Relaxed structures from a DFT study of EtOH adsorbed on α-cristobalite SiO2(101) with 2.4 OSiMe3 and 2.4 OH per nm²

They can include metastable forms and reference structures, such as a clean host or a free molecule. Learned potentials proposed many of the starting structures, and made any amorphous part.

A slab (C14H54O65Si36), relaxed in r2SCAN+rVV10 with the first 40 atoms held:
169
Lattice="12.8567 0 0 -2.0524 12.6918 0 0 0 33" pbc="T T F"
H 7.08 2.814 5
H 3.353 5.987 5
H -0.375 9.16 5
H 8.755 12.333 5
H 1.73 0.184 5.474
H 10.859 3.357 5.474
H 7.132 6.53 5.474
H 3.405 9.703 5.474
O 5.86 1.102 6.332
O 2.133 4.275 6.332
O 11.262 7.448 6.332
O 7.535 10.621 6.332
Si 6.589 2.542 6.355
Si 2.862 5.715 6.355
Si -0.866 8.888 6.355
Si 8.264 12.061 6.355
Si 2.254 0.294 6.843
O 9.267 0.518 6.773
Si 11.383 3.467 6.843
O 5.539 3.691 6.773
Si 7.656 6.64 6.843
O 1.812 6.864 6.773
Si 3.929 9.813 6.843
O 10.941 10.037 6.773
O 0 2.816 6.898
O 9.129 5.989 6.898
O 5.402 9.162 6.898
O 1.675 12.335 6.898
Si 5.232 0.017 7.345
O 2.383 1.84 7.29
Si 1.505 3.19 7.345
O 11.512 5.013 7.29
Si 10.634 6.363 7.345
O 7.785 8.186 7.29
Si 6.907 9.536 7.345
O 4.058 11.358 7.29
O 7.806 2.577 7.414
O 4.078 5.75 7.414
O 0.351 8.923 7.414
O 9.48 12.096 7.414
Si 9.106 1.723 7.834
Si 5.377 4.893 7.846
Si 1.648 8.067 7.839
O 10.411 2.673 7.866
O 6.682 5.845 7.865
O 2.956 9.015 7.866
Si 10.779 11.232 7.852
O -0.777 12.193 7.867
O 5.248 0.617 8.845
O 1.534 3.82 8.839
O 10.681 7.006 8.827
O 6.93 10.163 8.842
O 8.901 1.128 9.313
O 5.184 4.301 9.334
O 1.425 7.468 9.316
O 10.595 10.616 9.335
O 9.578 5.103 10.217
Si 4.801 0.223 10.35
O 0.471 1.929 10.284
Si 1.116 3.412 10.343
Si 10.233 6.58 10.316
O 5.818 8.273 10.25
Si 6.475 9.747 10.336
O 2.063 11.454 10.328
O 11.094 0.603 10.713
O 3.617 6.902 10.677
Si 9.595 1.193 10.765
O 7.365 3.776 10.753
Si 5.862 4.359 10.8
Si 2.132 7.53 10.763
O -0.121 10.06 10.837
Si -1.616 10.658 10.82
O 3.727 1.301 10.886
O 0.002 4.424 10.934
O 9.13 7.615 10.877
O 5.381 10.781 10.925
O 6.092 0.288 11.316
Si 12.579 0.891 11.266
O 9.691 2.708 11.325
O 2.385 3.483 11.334
Si 8.865 4.094 11.265
O 11.502 6.62 11.309
Si 5.083 7.246 11.263
O 2.248 9.041 11.32
O 7.732 9.781 11.344
O -1.527 12.191 11.339
O 5.942 5.881 11.357
Si 1.376 10.413 11.373
O 8.708 0.287 11.746
O 4.978 3.464 11.802
O 1.25 6.636 11.769
O 10.307 9.799 11.822
Si 5.293 12.112 11.845
Si 3.624 2.582 11.864
Si -0.101 5.756 11.851
Si 8.97 8.887 11.869
O 12.599 1.432 12.809
O 8.916 4.705 12.766
O 5.023 7.845 12.771
H 8.426 5.514 12.941
H 4.582 8.69 12.902
O 1.423 10.941 12.884
H 12.319 2.332 13.002
H 0.771 11.562 13.289
O 3.369 2.11 13.373
O -0.304 5.358 13.398
O 8.697 8.357 13.357
O 5.125 11.741 13.4
H -0.11 8.466 13.496
H 1.212 0.39 13.642
H 7.65 2.177 13.565
H 11.052 8.091 13.828
H 5.973 1.797 13.961
H 3.79 5.085 14.14
H 9.885 0.452 14.24
H 6.748 6.085 14.239
C -0.799 8.054 14.24
H 6.335 9.895 14.248
O -0.34 12.465 14.197
C 6.998 1.751 14.332
H -1.605 10.818 14.31
H 0.897 3.614 14.499
H 5.208 4.162 14.634
H 2.141 6.894 14.635
Si 7.508 0.003 14.733
Si -0.263 6.349 14.744
Si 7.995 8.131 14.842
Si 3.209 2.774 14.889
C 4.165 4.375 14.881
C -1.278 11.663 14.929
H 8.28 5.628 15.025
C 7.468 6.355 15.018
C 9.344 0.008 15.079
H -0.763 8.718 15.105
C 6.498 9.207 15.077
H 7.074 2.399 15.21
C 1.394 2.992 15.245
H 5.598 8.599 15.181
H 10.696 12.266 15.166
H 0.903 2.018 15.273
H 7.7 11.703 15.251
C 1.464 6.528 15.412
H 10.449 5.468 15.59
H 1.88 5.609 15.819
H 3.423 11.881 15.844
H 4.147 4.87 15.854
H 0.334 10.664 15.934
H 3.576 0.595 15.954
H 9.555 0.614 15.966
C 11.466 5.536 15.98
H 6.938 6.254 15.97
H 9.559 9.628 16.014
H 6.612 9.8 15.986
C 4.472 11.968 16.133
C 3.902 1.615 16.162
H 4.99 1.629 16.2
H 1.251 3.46 16.223
H 11.809 4.519 16.184
H 1.452 7.275 16.212
H 10.123 7.96 16.151
C 9.237 8.592 16.15
C -0.592 11.185 16.187
H 4.829 10.971 16.39
H -1.233 10.498 16.742
H -0.345 12.028 16.834
H 11.436 6.076 16.929
H 4.523 12.589 17.03
H 8.767 8.52 17.135
H 3.529 1.891 17.153

A slab (C14H54O65Si36), relaxed in r2SCAN+rVV10 with the first 40 atoms held:
169
Lattice="12.8567 0 0 -2.0524 12.6918 0 0 0 33" pbc="T T F"
H 7.08 2.814 5
H 3.353 5.987 5
H -0.375 9.16 5
H 8.755 12.333 5
H 1.73 0.184 5.474
H 10.859 3.357 5.474
H 7.132 6.53 5.474
H 3.405 9.703 5.474
O 5.86 1.102 6.332
O 2.133 4.275 6.332
O 11.262 7.448 6.332
O 7.535 10.621 6.332
Si 6.589 2.542 6.355
Si 2.862 5.715 6.355
Si -0.866 8.888 6.355
Si 8.264 12.061 6.355
Si 2.254 0.294 6.843
O 9.267 0.518 6.773
Si 11.383 3.467 6.843
O 5.539 3.691 6.773
Si 7.656 6.64 6.843
O 1.812 6.864 6.773
Si 3.929 9.813 6.843
O 10.941 10.037 6.773
O 0 2.816 6.898
O 9.129 5.989 6.898
O 5.402 9.162 6.898
O 1.675 12.335 6.898
Si 5.232 0.017 7.345
O 2.383 1.84 7.29
Si 1.505 3.19 7.345
O 11.512 5.013 7.29
Si 10.634 6.363 7.345
O 7.785 8.186 7.29
Si 6.907 9.536 7.345
O 4.058 11.358 7.29
O 7.806 2.577 7.414
O 4.078 5.75 7.414
O 0.351 8.923 7.414
O 9.48 12.096 7.414
Si 9.104 1.725 7.831
Si 5.376 4.891 7.848
Si 1.648 8.065 7.839
O 10.412 2.671 7.866
O 6.682 5.844 7.865
O 2.953 9.018 7.867
Si 10.777 11.236 7.852
O -0.772 12.188 7.866
O 5.289 0.643 8.832
O 1.551 3.806 8.843
O 10.691 6.993 8.831
O 6.903 10.131 8.861
O 8.876 1.137 9.308
O 5.176 4.291 9.332
O 1.431 7.453 9.312
O 10.573 10.65 9.344
O 9.529 5.102 10.199
O 2.065 11.454 10.219
Si 4.811 0.223 10.311
O 0.45 1.904 10.251
Si 1.097 3.383 10.334
Si 10.211 6.566 10.311
O 5.807 8.256 10.32
Si 6.463 9.729 10.372
O 11.067 0.589 10.675
O 3.594 6.901 10.747
Si 9.579 1.2 10.753
O 3.706 1.271 10.841
O 7.337 3.746 10.775
Si 5.837 4.346 10.807
Si 2.106 7.51 10.776
O 9.117 7.622 10.846
O -0.142 10.116 10.802
Si -1.649 10.697 10.831
O -0.013 4.416 10.892
O 5.384 10.777 10.974
O 6.049 0.248 11.34
Si 12.534 0.914 11.275
O 9.685 2.715 11.32
Si 8.839 4.092 11.262
O 11.458 6.579 11.333
Si 5.064 7.237 11.343
O 2.19 9.041 11.3
Si 1.371 10.427 11.255
O 2.344 3.434 11.359
O 5.925 5.86 11.364
O 7.736 9.776 11.367
O -1.568 12.213 11.395
O 8.677 0.313 11.735
Si 3.599 2.535 11.843
O 4.937 3.439 11.792
Si -0.129 5.719 11.846
O 1.202 6.632 11.773
O 10.316 9.787 11.818
Si 8.98 8.875 11.864
Si 5.282 12.116 11.876
O 12.468 1.55 12.764
O 8.896 4.72 12.759
O 5.03 7.825 12.835
O 1.478 11.002 12.784
H 12.094 2.43 12.869
H 8.391 5.522 12.926
H 1.234 11.917 12.964
H 4.228 8.234 13.246
O 3.378 1.967 13.333
H 7.509 2.33 13.341
O 8.763 8.307 13.347
O -0.313 5.253 13.373
O 5.136 11.857 13.462
H 0.012 8.271 13.707
H 2.534 9.619 13.678
H 11.119 8.024 13.811
H 5.944 1.865 13.992
H 6.555 6.302 14.136
O 2.934 8.849 14.114
H 8.001 12.293 14.052
C 7.01 1.914 14.218
H 3.536 4.96 14.168
H 6.092 9.586 14.217
H 9.908 1.327 14.32
C -0.797 7.896 14.343
H 0.796 3.343 14.513
Si 7.709 0.239 14.642
H 5.032 4.151 14.635
C 9.579 0.351 14.687
Si -0.426 6.128 14.791
Si 8.037 8.166 14.83
Si 3.138 2.603 14.856
C 3.976 4.267 14.89
H 0.88 1.661 15.023
H 7.157 2.624 15.037
H 7.966 5.666 15.024
C 7.245 6.484 14.963
H 1.963 6.63 15.104
C 6.787 9.508 15.05
C 1.31 2.652 15.181
H -0.826 8.53 15.23
H 7.288 10.468 15.179
H 10.177 5.222 15.252
H 4.073 9.956 15.441
C 3.255 9.233 15.457
H 9.968 0.229 15.701
C 1.192 6.145 15.707
H 1.677 10.683 15.657
C 11.135 5.225 15.775
H 3.597 0.416 15.916
H 11.449 4.183 15.885
H 3.917 4.736 15.875
H 6.649 6.449 15.88
H 3.616 8.324 15.945
H 1.541 5.155 15.992
H 6.214 9.31 15.96
C 3.906 1.449 16.096
H 4.994 1.485 16.083
H 9.812 9.352 16.078
H 1.105 2.95 16.212
H 10.048 7.606 16.214
C 9.299 8.393 16.181
H 1.25 9.071 16.239
C 2.056 9.802 16.181
H 3.94 12.133 16.266
C 5.009 12.346 16.289
H 1.07 6.731 16.623
H 5.531 11.453 16.633
H 10.989 5.634 16.776
H 7.224 0.439 17.034
H 3.575 1.715 17.103
H 8.777 8.399 17.142
H 2.331 10.104 17.194

A slab (C14H54O65Si36), relaxed in r2SCAN+rVV10 with the first 40 atoms held:
169
Lattice="12.8567 0 0 -2.0524 12.6918 0 0 0 33" pbc="T T F"
H 7.08 2.814 5
H 3.353 5.987 5
H -0.375 9.16 5
H 8.755 12.333 5
H 1.73 0.184 5.474
H 10.859 3.357 5.474
H 7.132 6.53 5.474
H 3.405 9.703 5.474
O 5.86 1.102 6.332
O 2.133 4.275 6.332
O 11.262 7.448 6.332
O 7.535 10.621 6.332
Si 6.589 2.542 6.355
Si 2.862 5.715 6.355
Si -0.866 8.888 6.355
Si 8.264 12.061 6.355
Si 2.254 0.294 6.843
O 9.267 0.518 6.773
Si 11.383 3.467 6.843
O 5.539 3.691 6.773
Si 7.656 6.64 6.843
O 1.812 6.864 6.773
Si 3.929 9.813 6.843
O 10.941 10.037 6.773
O 0 2.816 6.898
O 9.129 5.989 6.898
O 5.402 9.162 6.898
O 1.675 12.335 6.898
Si 5.232 0.017 7.345
O 2.383 1.84 7.29
Si 1.505 3.19 7.345
O 11.512 5.013 7.29
Si 10.634 6.363 7.345
O 7.785 8.186 7.29
Si 6.907 9.536 7.345
O 4.058 11.358 7.29
O 7.806 2.577 7.414
O 4.078 5.75 7.414
O 0.351 8.923 7.414
O 9.48 12.096 7.414
Si 9.103 1.725 7.83
Si 5.375 4.891 7.848
Si 1.648 8.065 7.843
O 10.412 2.669 7.866
O 6.682 5.842 7.865
O 2.954 9.018 7.867
Si 10.778 11.235 7.855
O -0.772 12.188 7.866
O 5.276 0.645 8.829
O 1.566 3.807 8.841
O 10.692 6.992 8.835
O 6.909 10.139 8.856
O 8.858 1.14 9.304
O 5.162 4.291 9.331
O 1.432 7.473 9.328
O 10.586 10.651 9.351
O 0.467 1.896 10.239
O 9.513 5.102 10.179
O 2.085 11.444 10.245
Si 4.813 0.225 10.311
Si 1.106 3.378 10.327
Si 10.203 6.56 10.312
O 5.777 8.272 10.292
Si 6.456 9.736 10.36
O 11.068 0.603 10.626
Si 9.581 1.207 10.739
O 3.704 1.268 10.843
O 7.32 3.744 10.764
Si 5.822 4.347 10.805
O 3.582 6.915 10.775
Si 2.092 7.518 10.8
Si -1.657 10.702 10.849
O -0.011 4.413 10.863
O 9.115 7.617 10.857
O -0.143 10.14 10.85
O 5.384 10.794 10.958
Si 8.824 4.093 11.242
O 6.071 0.284 11.312
Si 12.521 0.924 11.257
O 9.682 2.724 11.303
O 11.443 6.553 11.347
Si 5.066 7.251 11.338
Si 1.376 10.441 11.298
O 2.34 3.431 11.367
O 5.914 5.865 11.355
O 2.167 9.039 11.361
O 7.722 9.766 11.362
O -1.596 12.219 11.415
O 8.702 0.315 11.736
Si 3.595 2.53 11.849
O 4.928 3.443 11.8
Si -0.137 5.693 11.845
O 1.182 6.627 11.788
O 10.302 9.783 11.825
Si 8.965 8.87 11.874
Si 5.293 12.139 11.855
O 12.414 1.585 12.732
O 8.874 4.731 12.734
H 12.061 2.477 12.809
O 5.084 7.817 12.835
O 1.496 11.063 12.81
H 8.316 5.495 12.912
H 1.229 11.979 12.95
H 4.512 8.545 13.192
O 3.372 1.945 13.333
O -0.317 5.166 13.355
O 8.729 8.316 13.359
O 5.111 11.87 13.428
H 7.585 2.331 13.471
H 3.069 10.224 13.729
H -0.165 8.1 13.758
H 10.954 7.878 13.92
H 5.968 1.897 14.016
H 6.538 6.22 14.01
H 6.252 9.815 14.144
H 3.308 4.916 14.204
H 2.003 8.185 14.156
O 3.59 9.524 14.152
H 9.903 1.13 14.284
C 7.021 1.895 14.3
H 7.932 12.068 14.318
C -0.949 7.72 14.42
H 0.688 3.156 14.57
Si 7.649 0.178 14.678
H 4.855 4.221 14.69
C 9.517 0.242 14.789
Si -0.623 5.928 14.808
Si 7.951 8.111 14.813
H 0.874 1.448 14.941
Si 3.074 2.534 14.866
C 3.789 4.253 14.929
H 9.966 4.948 14.918
C 7.169 6.419 14.878
C 2.692 8.668 14.859
H 7.894 5.612 15.002
C 6.703 9.453 15.064
C 1.246 2.446 15.18
H 7.147 2.564 15.157
H 3.323 7.887 15.292
H -0.936 8.336 15.321
H 1.743 6.266 15.505
H 1.309 10.193 15.487
C 10.84 4.961 15.569
H 7.175 10.298 15.57
H 11.172 3.925 15.69
H 5.886 9.101 15.698
H 9.852 0.278 15.83
H 6.509 6.385 15.75
H 3.636 0.368 15.916
H 3.677 4.704 15.918
C 1.937 9.419 15.934
C 0.844 5.844 15.951
C 3.902 1.414 16.096
H 4.987 1.495 16.082
H 3.776 11.989 16.095
H 1.027 2.643 16.233
C 9.173 8.266 16.212
H 9.716 9.212 16.157
C 4.838 12.188 16.235
H 1.071 4.829 16.271
H 9.896 7.456 16.258
H 1.29 8.742 16.494
H 5.314 11.255 16.531
H 10.549 5.328 16.555
H 2.633 9.889 16.63
H 0.611 6.428 16.848
H 6.994 0.209 17.058
H 3.561 1.664 17.105
H 8.609 8.266 17.15

A slab (C14H54O65Si36), relaxed in r2SCAN+rVV10 with the first 40 atoms held:
169
Lattice="12.8567 0 0 -2.0524 12.6918 0 0 0 33" pbc="T T F"
H 7.08 2.814 5
H 3.353 5.987 5
H -0.375 9.16 5
H 8.755 12.333 5
H 1.73 0.184 5.474
H 10.859 3.357 5.474
H 7.132 6.53 5.474
H 3.405 9.703 5.474
O 5.86 1.102 6.332
O 2.133 4.275 6.332
O 11.262 7.448 6.332
O 7.535 10.621 6.332
Si 6.589 2.542 6.355
Si 2.862 5.715 6.355
Si -0.866 8.888 6.355
Si 8.264 12.061 6.355
Si 2.254 0.294 6.843
O 9.267 0.518 6.773
Si 11.383 3.467 6.843
O 5.539 3.691 6.773
Si 7.656 6.64 6.843
O 1.812 6.864 6.773
Si 3.929 9.813 6.843
O 10.941 10.037 6.773
O 0 2.816 6.898
O 9.129 5.989 6.898
O 5.402 9.162 6.898
O 1.675 12.335 6.898
Si 5.232 0.017 7.345
O 2.383 1.84 7.29
Si 1.505 3.19 7.345
O 11.512 5.013 7.29
Si 10.634 6.363 7.345
O 7.785 8.186 7.29
Si 6.907 9.536 7.345
O 4.058 11.358 7.29
O 7.806 2.577 7.414
O 4.078 5.75 7.414
O 0.351 8.923 7.414
O 9.48 12.096 7.414
Si 9.104 1.725 7.831
Si 5.375 4.89 7.846
Si 1.651 8.066 7.845
O 10.412 2.671 7.866
O 6.682 5.841 7.866
O 2.956 9.018 7.865
Si 10.776 11.235 7.853
O -0.773 12.187 7.866
O 5.284 0.632 8.836
O 1.556 3.81 8.841
O 10.683 6.989 8.837
O 6.923 10.153 8.848
O 8.867 1.143 9.308
O 5.165 4.283 9.327
O 1.457 7.479 9.334
O 10.565 10.648 9.343
O 0.487 1.882 10.242
O 9.552 5.077 10.201
O 5.852 8.237 10.242
Si 4.832 0.197 10.32
Si 1.117 3.368 10.329
Si 10.225 6.546 10.32
Si 6.483 9.721 10.348
O 2.108 11.419 10.251
O 11.082 0.602 10.63
Si 9.588 1.188 10.745
O 7.339 3.736 10.744
Si 5.837 4.327 10.795
O 3.613 6.94 10.794
Si 2.114 7.53 10.809
O -0.135 10.12 10.774
Si -1.643 10.685 10.825
O 3.724 1.241 10.857
O 0 4.386 10.898
O 9.127 7.58 10.892
O 5.395 10.753 10.954
O 6.091 0.248 11.324
Si 12.54 0.906 11.256
O 9.674 2.696 11.338
O 2.37 3.424 11.345
Si 8.836 4.075 11.254
O 11.483 6.558 11.33
Si 5.118 7.254 11.302
O 7.755 9.761 11.343
Si 1.358 10.44 11.305
O 5.921 5.843 11.352
O 2.151 9.037 11.398
O -1.58 12.198 11.404
O 8.717 0.27 11.725
Si 3.613 2.516 11.844
O 4.954 3.419 11.794
Si -0.109 5.692 11.848
O 1.225 6.6 11.779
O 10.333 9.761 11.813
Si 8.988 8.864 11.871
Si 5.308 12.091 11.858
O 12.448 1.556 12.738
O 8.859 4.719 12.747
O 5.203 7.992 12.722
H 12.085 2.443 12.825
O 1.368 11.09 12.797
H 8.355 5.529 12.877
H 1.061 11.998 12.892
O 3.37 1.956 13.332
H 7.489 2.3 13.344
O -0.301 5.216 13.372
O 8.742 8.346 13.37
O 5.162 11.826 13.443
H 4.634 7.812 13.506
H -0.007 8.182 13.698
H 11.108 8.017 13.894
H 5.924 1.831 13.996
H 2.224 8.796 14.015
H 6.559 6.298 14.114
H 8.007 12.249 14.146
C 6.99 1.88 14.22
H 9.891 1.294 14.294
H 3.455 4.912 14.262
H 6.041 9.615 14.329
H 3.568 9.899 14.297
C -0.791 7.838 14.381
Si 7.694 0.206 14.637
H 0.746 3.245 14.55
C 9.562 0.342 14.719
H 4.965 4.123 14.726
C 2.969 9.101 14.747
Si -0.49 6.048 14.806
Si 8.023 8.172 14.847
Si 3.101 2.531 14.872
O 3.794 7.927 14.947
H 0.86 1.541 14.972
H 7.139 2.586 15.042
C 3.903 4.21 14.97
H 7.949 5.674 15.027
C 7.225 6.489 14.959
H 10.074 5.161 15.076
C 6.767 9.505 15.133
C 1.271 2.53 15.184
H -0.742 8.471 15.27
H 7.271 10.463 15.268
H 1.903 6.447 15.377
H 4.487 8.162 15.575
H 9.927 0.293 15.748
C 10.988 5.147 15.672
H 3.623 0.309 15.811
H 11.286 4.1 15.783
H 1.682 10.417 15.833
C 1.041 5.981 15.856
H 6.613 6.436 15.865
H 3.817 4.653 15.965
C 2.319 9.553 16.032
C 3.88 1.34 16.07
H 4.965 1.421 16.095
H 1.316 4.967 16.139
H 6.243 9.3 16.074
H 9.806 9.338 16.094
H 1.055 2.768 16.229
H 10.044 7.592 16.204
C 9.293 8.378 16.192
H 3.895 12.005 16.151
C 4.949 12.268 16.248
H 1.704 8.76 16.458
H 5.489 11.391 16.605
H 10.772 5.535 16.669
H 0.841 6.534 16.78
H 3.067 9.85 16.772
H 7.08 0.349 17.017
H 3.507 1.527 17.081
H 8.785 8.372 17.161
